Relaxed structures: In0.5625Al0.125Ga0.3125As/In0.875Al0.125P on InP(001)

Each layer is strained to the substrate's lattice, and an alloy is one quasirandom cell.

A superlattice of the two layers (Al5As24Ga9In34P24), relaxed in r2SCAN:
96
Lattice="8.3226 0 0 0 8.3226 0 0 0 35.0234" pbc="T T T"
Ga 0.022 4.178 0.679
Ga 4.144 4.177 0.7
In 0.021 8.309 0.688
Ga 4.14 8.303 0.71
As 6.246 4.162 2.012
As 6.138 0.002 2.116
As 2.081 4.247 2.081
As 2.184 8.225 2.188
In 2.114 2.109 3.605
In 6.198 2.117 3.64
Ga 2.12 6.201 3.601
In 6.208 6.208 3.642
As 0.121 6.239 5.034
As 0.015 2.077 5.128
As 4.133 2.185 5.247
As 4.041 6.13 5.153
In 0.07 4.181 6.658
Al 4.105 4.176 6.66
In 0.077 8.298 6.659
In 4.101 8.3 6.663
As 6.141 4.18 8.014
As 6.251 8.316 8.13
As 2.198 4.169 8.231
As 2.087 0.002 8.348
In 6.209 2.123 9.639
In 6.207 6.21 9.643
Ga 2.115 2.12 9.66
Al 2.112 6.213 9.65
As 0.098 6.139 11.043
As 0.105 2.185 11.073
As 4.06 6.244 11.147
As 4.056 2.081 11.176
Ga 0.058 4.181 12.51
Ga 4.111 4.181 12.518
In 0.052 8.306 12.529
Ga 4.102 8.304 12.535
As 6.244 4.165 13.785
As 6.131 0.001 13.902
As 2.086 4.247 13.954
As 2.188 8.225 14.069
In 6.193 2.124 15.424
In 6.203 6.203 15.43
In 2.122 2.113 15.48
Ga 2.127 6.197 15.474
As 8.304 2.078 16.944
As 0.091 6.238 16.854
As 4.077 6.116 16.992
As 4.173 2.201 17.082
In 0.01 4.18 18.471
Al 4.142 4.177 18.525
In 0.014 8.298 18.469
In 4.146 8.302 18.47
P 6.147 4.183 19.839
P 2.169 4.155 19.883
P 6.243 8.306 19.912
P 2.078 0.008 19.955
In 6.226 2.098 21.346
In 2.093 2.097 21.414
In 2.092 6.227 21.38
In 6.226 6.227 21.372
P 4.163 6.244 22.849
P 8.315 6.234 22.826
P 4.189 2.081 22.876
P 8.292 2.088 22.853
In 4.186 4.179 24.325
In 8.294 4.178 24.32
In 4.184 8.306 24.331
In 8.293 8.305 24.327
P 2.078 4.161 25.741
P 2.086 0.002 25.766
P 6.241 4.267 25.838
P 6.229 8.218 25.863
In 2.099 2.095 27.216
In 6.224 2.095 27.211
In 2.097 6.228 27.216
Al 6.226 6.227 27.214
P 8.215 6.244 28.546
P 8.32 2.076 28.637
P 4.268 6.148 28.622
P 4.165 2.174 28.712
Al 4.184 4.179 30.015
In 8.298 4.182 30.05
In 4.185 8.302 30.054
In 8.296 8.3 30.063
P 2.201 4.182 31.357
P 6.117 4.155 31.418
P 2.082 8.307 31.493
P 6.239 0.007 31.556
In 2.119 2.125 32.893
In 2.121 6.201 32.92
In 6.201 6.199 32.941
In 6.199 2.125 32.976
P 0.005 6.126 34.343
P 0.028 2.197 34.368
P 4.126 2.082 34.484
P 4.155 6.239 34.46
